Relaxed surfaces of GeNi3 (Pm-3m)

Miller indices refer to the conventional cell with roughly a = 3.5 Å. A slab's termination, or an adsorbate's site, needn't be the most stable one. Unless it was free, the lattice is the bulk crystal's, which may come from another functional.

A (111) slab (5 Ge and 15 Ni atoms, net moment 3 μB), relaxed in r2SCAN:
20
Lattice="4.9959 0 0 2.498 4.3266 0 0 0 22.1384" pbc="T T F"
Ge 0 0 6.892
Ni 3.749 2.164 7.038
Ni 6.243 2.164 7.038
Ni 4.996 4.325 7.038
Ni 1.245 0.719 9.03
Ni 3.751 0.719 9.03
Ni 2.498 2.889 9.03
Ge 4.996 2.884 9.03
Ge 2.498 1.442 11.069
Ni 4.996 1.442 11.069
Ni 3.747 3.606 11.069
Ni 6.245 3.606 11.069
Ge 0 0 13.108
Ni 3.751 2.165 13.108
Ni 6.241 2.165 13.108
Ni 4.996 4.322 13.108
Ni 1.247 0.72 15.101
Ni 3.749 0.72 15.101
Ni 2.498 2.886 15.101
Ge 4.996 2.884 15.247

A (111) slab with H added as an adsorbate (15 Ge, 1 H and 45 Ni atoms, net moment 7.7 μB), relaxed in r2SCAN with the first 36 atoms held:
61
Lattice="7.4939 4.3266 0 0 8.6532 0 0 0 22.1384" pbc="T T F"
Ge 0 0 5.642
Ge 2.498 4.327 5.642
Ge 4.996 8.653 5.642
Ni 1.247 2.164 5.788
Ni 3.749 2.164 5.788
Ni 0 4.325 5.788
Ni 4.996 4.325 5.788
Ni 1.251 6.491 5.788
Ni 3.745 6.491 5.788
Ni 6.247 6.491 5.788
Ni 2.498 8.651 5.788
Ni 6.243 10.818 5.788
Ni 1.245 0.719 7.78
Ge 0 2.884 7.78
Ni 2.498 2.889 7.78
Ge 4.996 2.884 7.78
Ni 1.253 5.046 7.78
Ni 3.743 5.046 7.78
Ni 6.249 5.046 7.78
Ni 0 7.215 7.78
Ge 2.498 7.211 7.78
Ni 4.996 7.215 7.78
Ni 3.751 9.372 7.78
Ni 6.241 9.372 7.78
Ni 0 1.442 9.819
Ge 2.498 1.442 9.819
Ni 1.249 3.606 9.819
Ni 3.747 3.606 9.819
Ni 6.245 3.606 9.819
Ge 0 5.769 9.819
Ni 2.498 5.769 9.819
Ge 4.996 5.769 9.819
Ni 1.249 7.932 9.819
Ni 3.747 7.932 9.819
Ni 6.245 7.932 9.819
Ni 4.996 10.095 9.819
Ge 2.498 4.327 11.849
Ge 4.996 8.653 11.849
Ge 0 0 11.872
Ni 1.244 2.158 11.865
Ni 3.748 2.164 11.85
Ni 0 4.326 11.85
Ni 5.003 4.325 11.865
Ni 1.247 6.497 11.865
Ni 3.746 6.49 11.85
Ni 6.25 6.485 11.865
Ni 2.491 8.651 11.865
Ni 6.247 10.823 11.865
Ni 2.497 2.887 13.845
Ni 1.251 5.047 13.845
Ni 3.745 5.046 13.845
Ni 4.997 7.213 13.845
Ni 3.748 9.373 13.845
Ni 6.243 9.374 13.845
Ni 1.237 0.714 13.904
Ni 6.257 5.041 13.904
Ni 0 7.225 13.904
Ge 0 2.906 13.966
Ge 4.977 2.873 13.966
Ge 2.517 7.2 13.966
H 0 0 14.829

A (111) slab with CH3 added as an adsorbate (1 C, 15 Ge, 3 H and 45 Ni atoms, net moment 7.9 μB), relaxed in r2SCAN with the first 36 atoms held:
64
Lattice="7.4939 4.3266 0 0 8.6532 0 0 0 22.1384" pbc="T T F"
Ge 0 0 5.642
Ge 2.498 4.327 5.642
Ge 4.996 8.653 5.642
Ni 1.247 2.164 5.788
Ni 3.749 2.164 5.788
Ni 0 4.325 5.788
Ni 4.996 4.325 5.788
Ni 1.251 6.491 5.788
Ni 3.745 6.491 5.788
Ni 6.247 6.491 5.788
Ni 2.498 8.651 5.788
Ni 6.243 10.818 5.788
Ni 1.245 0.719 7.78
Ge 0 2.884 7.78
Ni 2.498 2.889 7.78
Ge 4.996 2.884 7.78
Ni 1.253 5.046 7.78
Ni 3.743 5.046 7.78
Ni 6.249 5.046 7.78
Ni 0 7.215 7.78
Ge 2.498 7.211 7.78
Ni 4.996 7.215 7.78
Ni 3.751 9.372 7.78
Ni 6.241 9.372 7.78
Ni 0 1.442 9.819
Ge 2.498 1.442 9.819
Ni 1.249 3.606 9.819
Ni 3.747 3.606 9.819
Ni 6.245 3.606 9.819
Ge 0 5.769 9.819
Ni 2.498 5.769 9.819
Ge 4.996 5.769 9.819
Ni 1.249 7.932 9.819
Ni 3.747 7.932 9.819
Ni 6.245 7.932 9.819
Ni 4.996 10.095 9.819
Ni 3.744 2.162 11.844
Ni 0 4.331 11.844
Ni 3.75 6.488 11.844
Ge 0 0 11.888
Ni 1.242 2.151 11.867
Ge 2.498 4.327 11.851
Ni 5.009 4.327 11.867
Ni 1.242 6.502 11.867
Ni 6.251 6.478 11.867
Ni 2.484 8.654 11.867
Ge 4.996 8.653 11.851
Ni 6.252 10.828 11.867
Ni 2.485 2.885 13.844
Ni 3.753 5.037 13.844
Ni 1.256 5.059 13.844
Ni 5.008 7.212 13.844
Ni 3.741 9.364 13.844
Ni 6.238 9.385 13.844
Ni 1.231 0.71 13.934
Ge 0 2.936 13.93
Ge 4.952 2.859 13.93
Ni 6.264 5.037 13.934
Ni 0 7.233 13.934
Ge 2.542 7.186 13.93
C 0 0 15.527
H 0.883 0.509 15.959
H 6.611 4.836 15.959
H 0 7.634 15.959
